Relaxed crystal structures

Zn2VO4 (Imma), relaxed in PBE:
{"group": "Imma", "cell": {"a": 6.016, "b": 5.9, "c": 8.588}, "sites": [["V", "4a", 0, 0, 0], ["Zn", "4d", 0.25, 0.25, 0.75], ["Zn", "4e", 0, 0.25, 0.3669], ["O", "8h", 0, -0.0117, 0.2207], ["O", "8i", 0.2243, 0.25, 0.0051]]}

Zn2CoO4 (Imma), relaxed in PBE:
{"group": "Imma", "cell": {"a": 5.808, "b": 5.851, "c": 8.575}, "sites": [["Co", "4a", 0, 0, 0], ["Zn", "4d", 0.25, 0.25, 0.75], ["Zn", "4e", 0, 0.25, 0.3599], ["O", "8h", 0, -0.0122, 0.2173], ["O", "8i", 0.2193, 0.25, 0.0007]]}

Zn2MnO4 (Imma), relaxed in PBE:
{"group": "Imma", "cell": {"a": 5.877, "b": 5.882, "c": 8.684}, "sites": [["Mn", "4a", 0, 0, 0], ["Zn", "4d", 0.25, 0.25, 0.75], ["Zn", "4e", 0, 0.25, 0.3569], ["O", "8h", 0, -0.0126, 0.2188], ["O", "8i", 0.2195, 0.25, 0.0029]]}

Zn2NiO4 (Imma), relaxed in PBE:
{"group": "Imma", "cell": {"a": 5.827, "b": 5.888, "c": 8.602}, "sites": [["Ni", "4a", 0, 0, 0], ["Zn", "4d", 0.25, 0.25, 0.75], ["Zn", "4e", 0, 0.25, 0.3545], ["O", "8h", 0, -0.0148, 0.2196], ["O", "8i", 0.2185, 0.25, 0.002]]}

Zn2GeO4 (Fd-3m), relaxed in PBE:
{"group": "Fd-3m", "origin": 2, "cell": {"a": 8.447}, "sites": [["Ge", "8a", 0.125, 0.125, 0.125], ["Zn", "16d", 0.5, 0.5, 0.5], ["O", "32e", 0.2487, 0.2487, 0.2487]]}
